Relaxed crystal structures

NdPa2O6 (P-3m1), relaxed in r2SCAN:
{"group": "P-3m1", "cell": {"a": 3.899, "c": 9.416}, "sites": [["Nd", "1a", 0, 0, 0], ["Pa", "2d", "1/3", "2/3", 0.3325], ["O", "2c", 0, 0, 0.2674], ["O", "2d", "1/3", "2/3", 0.1009], ["O", "2d", "1/3", "2/3", 0.5816]]}

Sr2CuPaO6 (P21/c), relaxed in r2SCAN:
{"group": "P2_1/n", "cell": {"a": 5.566, "b": 5.538, "c": 9.442, "beta": 86.58}, "sites": [["Sr", "4e", 0.9674, 0.0233, 0.2427], ["Cu", "2c", 0.5, 0, 0.5], ["Pa", "2b", 0.5, 0, 0], ["O", "4e", 0.0929, 0.4815, 0.2867], ["O", "4e", 0.7579, 0.2861, 0.0587], ["O", "4e", 0.2075, 0.2512, 0.9499]]}

Sr2GaPaO6 (P21/c), no spin, relaxed in r2SCAN:
{"group": "P2_1/n", "cell": {"a": 5.798, "b": 5.808, "c": 8.191, "beta": 89.62}, "sites": [["Sr", "4e", 0.9928, 0.0274, 0.2483], ["Ga", "2c", 0.5, 0, 0.5], ["Pa", "2b", 0.5, 0, 0], ["O", "4e", 0.0705, 0.4858, 0.2403], ["O", "4e", 0.7295, 0.2894, 0.0373], ["O", "4e", 0.2086, 0.2276, 0.963]]}

K2BiPaO6 (P4/mmm), relaxed in r2SCAN:
{"group": "P4/mmm", "cell": {"a": 6.023, "c": 4.282}, "sites": [["K", "2e", 0, 0.5, 0.5], ["Bi", "1a", 0, 0, 0], ["Pa", "1c", 0.5, 0.5, 0], ["O", "1b", 0, 0, 0.5], ["O", "1d", 0.5, 0.5, 0.5], ["O", "4j", 0.2471, 0.2471, 0]]}

TlY2Pa3O12 (P-3m1), relaxed in r2SCAN:
{"group": "P-3m1", "cell": {"a": 3.824, "c": 18.599}, "sites": [["Tl", "1a", 0, 0, 0], ["Pa", "2d", "1/3", "2/3", 0.1716], ["Y", "2d", "1/3", "2/3", 0.6643], ["Pa", "1b", 0, 0, 0.5], ["O", "2c", 0, 0, 0.1386], ["O", "2c", 0, 0, 0.3827], ["O", "2d", "1/3", "2/3", 0.0493], ["O", "2d", "1/3", "2/3", 0.2888], ["O", "2d", "1/3", "2/3", 0.7925], ["O", "2d", "1/3", "2/3", 0.5358]]}

K8Bi3Pa5O24 (P4/m), relaxed in r2SCAN:
{"group": "P4/m", "cell": {"a": 6.042, "c": 17.173}, "sites": [["K", "4i", 0, 0.5, 0.1141], ["K", "4i", 0, 0.5, 0.3788], ["Bi", "1a", 0, 0, 0], ["Bi", "1c", 0.5, 0.5, 0], ["Bi", "1b", 0, 0, 0.5], ["Pa", "1d", 0.5, 0.5, 0.5], ["Pa", "2g", 0, 0, 0.2492], ["Pa", "2h", 0.5, 0.5, 0.2474], ["O", "4j", 0.257, 0.2428, 0], ["O", "8l", 0.211, 0.2888, 0.2493], ["O", "4k", 0.2501, 0.2439, 0.5], ["O", "2g", 0, 0, 0.1224], ["O", "2h", 0.5, 0.5, 0.1214], ["O", "2g", 0, 0, 0.3767], ["O", "2h", 0.5, 0.5, 0.3744]]}

K2BiPaO6 (Pm-3m), relaxed in r2SCAN:
{"group": "Pm-3m", "cell": {"a": 8.541}, "sites": [["K", "8g", 0.2403, 0.2403, 0.2403], ["Bi", "1a", 0, 0, 0], ["Bi", "3d", 0.5, 0, 0], ["Pa", "3c", 0, 0.5, 0.5], ["Pa", "1b", 0.5, 0.5, 0.5], ["O", "6e", 0.2484, 0, 0], ["O", "6f", 0.2479, 0.5, 0.5], ["O", "12h", 0.2454, 0.5, 0]]}

K2BiPaO6 (F-43m), relaxed in r2SCAN:
{"group": "F-43m", "cell": {"a": 17.059}, "sites": [["K", "16e", 0.1207, 0.1207, 0.1207], ["K", "16e", 0.3766, 0.3766, 0.3766], ["K", "16e", 0.6245, 0.6245, 0.6245], ["K", "16e", 0.8785, 0.8785, 0.8785], ["Bi", "4a", 0, 0, 0], ["Bi", "24f", 0.249, 0, 0], ["Bi", "4d", 0.75, 0.75, 0.75], ["Pa", "4c", 0.25, 0.25, 0.25], ["Pa", "24g", 0.998, 0.25, 0.25], ["Pa", "4b", 0.5, 0.5, 0.5], ["O", "24f", 0.124, 0, 0], ["O", "24f", 0.3733, 0, 0], ["O", "24g", 0.1234, 0.25, 0.25], ["O", "24g", 0.873, 0.25, 0.25], ["O", "96i", 0.2494, 0.1232, -0.0003]]}
